Relaxed structures: Si0.9375Ge0.0625/Si0.34375Ge0.65625 on Si0.5Ge0.5(001)

Each layer is strained to the substrate's lattice, and an alloy is one quasirandom cell.

A superlattice of the two layers (Ge35Si61), relaxed in r2SCAN:
96
Lattice="7.8362 0 0 0 7.8362 0 0 0 32.868" pbc="T T T"
Si 7.83 0.016 0.684
Si 3.922 3.926 0.714
Si 7.832 3.9 0.692
Si 3.924 7.827 0.706
Si 1.955 3.919 2.023
Si 5.881 3.919 2.038
Si 1.955 7.835 2.021
Si 5.881 7.834 2.034
Si 1.961 1.962 3.356
Si 5.875 1.958 3.37
Si 1.953 5.874 3.36
Si 5.883 5.878 3.374
Si 0.005 1.962 4.692
Si 3.913 1.962 4.703
Si 0.005 5.874 4.708
Si 3.913 5.874 4.699
Si 0.025 0.006 6.021
Si 0.002 3.911 6.041
Si 3.917 3.919 6.047
Si 3.893 7.835 6.027
Si 1.955 0.004 7.38
Ge 5.881 0.004 7.382
Si 1.955 3.914 7.382
Si 5.881 3.914 7.383
Si 1.959 1.96 8.726
Si 5.878 1.984 8.749
Si 1.934 5.877 8.706
Si 5.902 5.853 8.729
Si 0.005 1.963 10.073
Si 3.913 1.962 10.072
Si 0.006 5.874 10.074
Ge 3.913 5.874 10.074
Si 0.003 0.002 11.409
Si 3.916 0.027 11.429
Si 0.007 3.916 11.414
Si 3.912 3.891 11.432
Si 5.88 0.006 12.749
Si 5.879 3.912 12.746
Si 1.957 0.007 12.761
Si 1.957 3.912 12.76
Si 1.955 1.964 14.106
Si 5.882 1.961 14.091
Si 1.963 5.873 14.089
Si 5.874 5.875 14.074
Si 3.924 1.964 15.426
Si 7.831 1.967 15.43
Si 3.924 5.873 15.419
Si 7.831 5.87 15.402
Ge 3.923 0 16.795
Ge 3.945 3.92 16.818
Ge 7.811 3.928 16.81
Ge 7.832 7.827 16.774
Ge 1.956 3.939 18.236
Si 5.882 3.939 18.226
Ge 1.948 7.814 18.215
Ge 5.889 7.816 18.228
Ge 1.927 1.948 19.645
Ge 5.911 1.989 19.623
Si 1.954 5.887 19.609
Si 5.883 5.851 19.589
Ge 3.924 1.935 21.032
Ge 3.923 5.901 20.966
Ge 7.833 5.873 20.99
Si 7.832 1.962 21.056
Si 7.808 0.006 22.38
Si 0.024 3.911 22.386
Ge 3.891 3.936 22.407
Si 3.947 7.818 22.4
Ge 1.955 7.808 23.749
Si 5.882 7.807 23.748
Si 1.928 3.946 23.772
Ge 5.908 3.946 23.772
Ge 5.881 1.926 25.142
Ge 1.954 1.986 25.148
Si 1.949 5.853 25.141
Si 5.885 5.906 25.136
Ge 3.921 5.873 26.512
Ge 7.832 5.88 26.522
Ge 3.921 1.964 26.575
Ge 7.832 1.957 26.585
Ge 3.951 3.934 27.996
Ge 7.803 3.939 27.992
Ge 0.007 7.817 27.982
Ge 3.91 7.821 27.975
Ge 1.956 3.948 29.402
Si 5.88 3.948 29.409
Ge 1.958 7.805 29.419
Ge 5.878 7.806 29.403
Ge 1.933 1.963 30.819
Ge 5.902 1.985 30.791
Si 1.96 5.871 30.808
Si 5.876 5.853 30.781
Ge 3.925 1.964 32.218
Si 7.829 1.963 32.214
Ge 3.925 5.871 32.178
Ge 7.829 5.871 32.175
